Relaxed structures: P42/mnm SnO2(100) on I4mm Pb2ZrTiO6(100) [perovskite (110)]

3 cells of SnO2(100) on 1 of Pb2ZrTiO6(100), with [01-1] along [010]; the film is strained by +4.9% and −1.7% in the plane and −1.6% along its normal. The learned potential PET-MAD placed the film on the substrate, for up to three pairs of terminations. DFT then relaxed up to 6 Å on each side of the interface, with the rest of the substrate held and the rest of the film rigid, and the same atoms of each slab alone.

The interface (90 O, 14 Pb, 24 Sn, 7 Ti and 7 Zr atoms), relaxed in r2SCAN+rVV10:
142
Lattice="5.683 0 0 0 8.287 0 0 0 51.84" pbc="T T F"
O 4.354 2.398 6.795
O 1.814 6.647 6.835
Pb 3.121 4.222 7.519
Pb 2.779 0.2 7.795
O 5.481 4.531 7.927
O 0.293 0.46 8.026
Zr 0.247 6.495 7.97
Ti 5.592 2.329 8.062
O 1.728 2.713 8.911
O 4.044 6.805 9.173
O 4.578 2.457 9.554
O 1.276 6.538 9.609
O 2.655 0.429 10.63
Zr 2.811 2.402 10.662
O 3.03 4.661 10.735
Ti 2.923 6.496 10.659
Pb 0.16 0.108 10.807
Pb 5.585 4.305 10.859
O 1.462 6.78 12.111
O 4.221 6.78 12.111
O 1.379 2.637 12.194
O 4.304 2.637 12.194
Pb 2.841 0.069 13.573
O 0 0.53 13.573
Ti 0 2.364 13.573
Pb 2.841 4.212 13.573
O 0 4.537 13.573
Zr 0 6.49 13.573
O 1.379 2.637 14.952
O 4.304 2.637 14.952
O 1.462 6.78 15.036
O 4.221 6.78 15.036
Pb 0 0.069 16.415
O 2.841 0.393 16.415
Zr 2.841 2.346 16.415
Pb 0 4.212 16.415
O 2.841 4.674 16.415
Ti 2.841 6.507 16.415
O 1.462 6.78 17.794
O 4.221 6.78 17.794
O 1.379 2.637 17.877
O 4.304 2.637 17.877
Pb 2.841 0.069 19.256
O 0 0.53 19.256
Ti 0 2.364 19.256
Pb 2.841 4.212 19.256
O 0 4.537 19.256
Zr 0 6.49 19.256
O 1.379 2.637 20.635
O 4.304 2.637 20.635
O 4.17 6.788 20.662
O 1.416 6.76 20.781
Pb 5.603 0.035 22.025
Pb 5.645 4.321 21.971
O 2.843 4.675 21.972
O 2.89 0.423 22.109
Zr 2.819 2.399 22.098
Ti 2.847 6.479 22.172
O 1.222 2.785 23.431
O 4.392 6.581 23.386
O 1.562 6.621 23.64
O 4.196 2.784 23.698
O 5.627 0.53 24.513
Pb 2.832 0.369 24.8
Ti 5.666 2.271 24.826
Pb 2.567 4.335 24.925
Zr 5.655 6.689 25.097
O 5.67 4.749 25.772
O 1.698 2.175 25.947
O 4.068 7.277 26.171
O 4.896 2.201 26.613
O 1.3 7.582 26.578
O 2.99 4.792 27.063
Sn 0.979 1.279 27.611
Sn 4.808 4.051 27.613
Sn 2.925 6.752 27.719
O 2.692 0.436 28.471
O 0.789 3.188 28.512
O 4.686 5.936 28.555
O 5.517 0.4 29.015
O 3.681 3.157 29.098
O 1.775 5.982 29.168
Sn 1.982 4.024 29.947
Sn 3.851 1.275 29.953
Sn 0.073 6.785 30.014
O 2.159 2.11 30.854
O 0.305 4.869 30.895
O 4.055 7.651 30.851
O 5.016 2.104 31.402
O 3.138 4.885 31.39
O 1.229 7.657 31.411
Sn 1.015 1.262 32.301
Sn 4.804 4.024 32.301
Sn 2.909 6.787 32.301
O 2.675 0.388 33.231
O 0.78 3.15 33.231
O 4.569 5.912 33.231
O 5.516 0.387 33.709
O 3.622 3.15 33.709
O 1.728 5.912 33.709
Sn 3.857 1.263 34.639
Sn 1.962 4.025 34.639
Sn 0.068 6.787 34.639
O 2.195 2.134 35.566
O 0.301 4.897 35.566
O 4.09 7.659 35.566
O 5.037 2.135 36.049
O 3.142 4.897 36.049
O 1.248 7.66 36.049
Sn 1.015 1.262 36.976
Sn 4.804 4.024 36.976
Sn 2.909 6.787 36.976
O 2.675 0.388 37.906
O 0.78 3.15 37.906
O 4.569 5.912 37.906
O 5.516 0.387 38.385
O 3.622 3.15 38.385
O 1.728 5.912 38.385
Sn 3.857 1.263 39.314
Sn 1.962 4.025 39.314
Sn 0.068 6.787 39.314
O 2.183 2.121 40.219
O 0.289 4.883 40.219
O 4.078 7.646 40.219
O 5.02 2.117 40.745
O 3.126 4.88 40.745
O 1.232 7.642 40.745
Sn 1.021 1.262 41.647
Sn 4.81 4.025 41.647
Sn 2.916 6.787 41.647
O 2.724 0.415 42.531
O 0.829 3.178 42.531
O 4.618 5.94 42.531
O 5.626 0.468 43.156
O 3.732 3.231 43.156
O 1.837 5.993 43.156
Sn 3.814 1.201 44.03
Sn 1.919 3.963 44.03
Sn 0.025 6.725 44.03
O 2.394 2.244 45.031
O 0.5 5.006 45.031
O 4.288 7.769 45.031

The strained slab of P42/mnm SnO2(100) alone (48 O and 24 Sn atoms), relaxed in r2SCAN+rVV10:
72
Lattice="5.683 0 0 0 8.287 0 0 0 32" pbc="T T F"
O 5.217 2.229 6.788
O 3.322 4.991 6.788
O 1.428 7.754 6.788
Sn 0.961 1.193 7.783
Sn 4.75 3.955 7.783
Sn 2.856 6.718 7.783
O 2.775 0.475 8.652
O 0.881 3.237 8.652
O 4.669 6 8.653
O 5.557 0.419 9.281
O 3.663 3.182 9.28
O 1.769 5.944 9.281
Sn 3.85 1.263 10.165
Sn 1.956 4.025 10.165
Sn 0.061 6.787 10.165
O 2.167 2.119 11.065
O 0.273 4.882 11.065
O 4.062 7.644 11.065
O 5.015 2.122 11.586
O 3.121 4.884 11.586
O 1.226 7.646 11.586
Sn 1.006 1.262 12.492
Sn 4.794 4.024 12.492
Sn 2.9 6.787 12.492
O 2.665 0.388 13.422
O 0.771 3.15 13.422
O 4.559 5.912 13.422
O 5.507 0.387 13.901
O 3.612 3.15 13.901
O 1.718 5.912 13.901
Sn 3.847 1.263 14.83
Sn 1.953 4.025 14.83
Sn 0.058 6.787 14.83
O 2.186 2.134 15.758
O 0.291 4.897 15.758
O 4.08 7.659 15.758
O 5.027 2.135 16.24
O 3.133 4.897 16.24
O 1.238 7.66 16.24
Sn 1.006 1.262 17.168
Sn 4.794 4.024 17.168
Sn 2.9 6.787 17.168
O 2.665 0.388 18.098
O 0.771 3.15 18.098
O 4.559 5.912 18.098
O 5.507 0.387 18.576
O 3.612 3.15 18.576
O 1.718 5.912 18.576
Sn 3.847 1.263 19.506
Sn 1.953 4.025 19.506
Sn 0.058 6.787 19.506
O 2.174 2.121 20.411
O 0.279 4.883 20.411
O 4.068 7.646 20.411
O 5.011 2.117 20.936
O 3.116 4.88 20.936
O 1.222 7.642 20.936
Sn 1.012 1.262 21.838
Sn 4.8 4.025 21.838
Sn 2.906 6.787 21.838
O 2.714 0.415 22.723
O 0.82 3.178 22.723
O 4.608 5.94 22.723
O 5.616 0.468 23.348
O 3.722 3.231 23.348
O 1.827 5.993 23.348
Sn 3.804 1.201 24.221
Sn 1.91 3.963 24.221
Sn 0.015 6.725 24.221
O 2.385 2.244 25.222
O 0.49 5.006 25.222
O 4.279 7.769 25.222
